Relaxed point defects in SiPt2Al2 (P-3m1)

Each is one defect in a periodic cell, named by the atoms that it adds and removes. Nearby atoms may have rearranged, and its site needn't be the most stable one. Unless it was free, the lattice is the bulk crystal's, which may come from another functional.

One interstitial H atom (Al16HPt16Si8), relaxed in r2SCAN with the lattice free:
41
Lattice="8.072 0.0415 -0.0224 0.0352 0.4197 -10.8748 12.1834 7.869 -11.1927" pbc="T T T"
Si 16.116 8.112 -21.734
H 13.125 7.925 -20.81
Al 14.22 6.843 -18.483
Al 10.188 6.858 -18.481
Pt 12.201 5.598 -17.504
Pt 8.18 5.581 -17.444
Si 10.2 4.382 -16.467
Pt 14.263 6.907 -15.659
Pt 18.281 6.911 -15.724
Al 16.266 5.634 -14.691
Al 12.253 5.652 -14.66
Al 18.257 7.072 -13.199
Al 14.325 7.01 -13.108
Al 8.189 3.332 -13.03
Al 12.266 3.341 -12.98
Pt 16.361 5.782 -12.245
Pt 12.196 5.857 -12.209
Pt 6.231 2.074 -12.09
Pt 10.169 2.12 -12.035
Si 10.372 4.386 -11.45
Si 5.994 3.937 -10.633
Pt 14.175 6.226 -10.081
Pt 10.033 6.28 -10.046
Pt 4.107 2.51 -9.948
Pt 8.013 2.574 -9.914
Al 12.066 5.036 -9.174
Al 8.128 4.995 -9.095
Al 6.085 1.299 -8.963
Al 2.04 1.422 -8.991
Al 4.087 2.704 -7.467
Al 8.11 2.722 -7.46
Pt 2.074 1.422 -6.475
Pt 6.1 1.47 -6.432
Si 14.188 3.997 -5.666
Si 4.074 0.254 -5.49
Si 0.063 0.217 -5.426
Pt 8.15 2.726 -4.677
Pt 12.169 2.79 -4.657
Al 6.113 1.491 -3.658
Al 10.19 1.513 -3.625
Si 8.194 0.34 -0.623
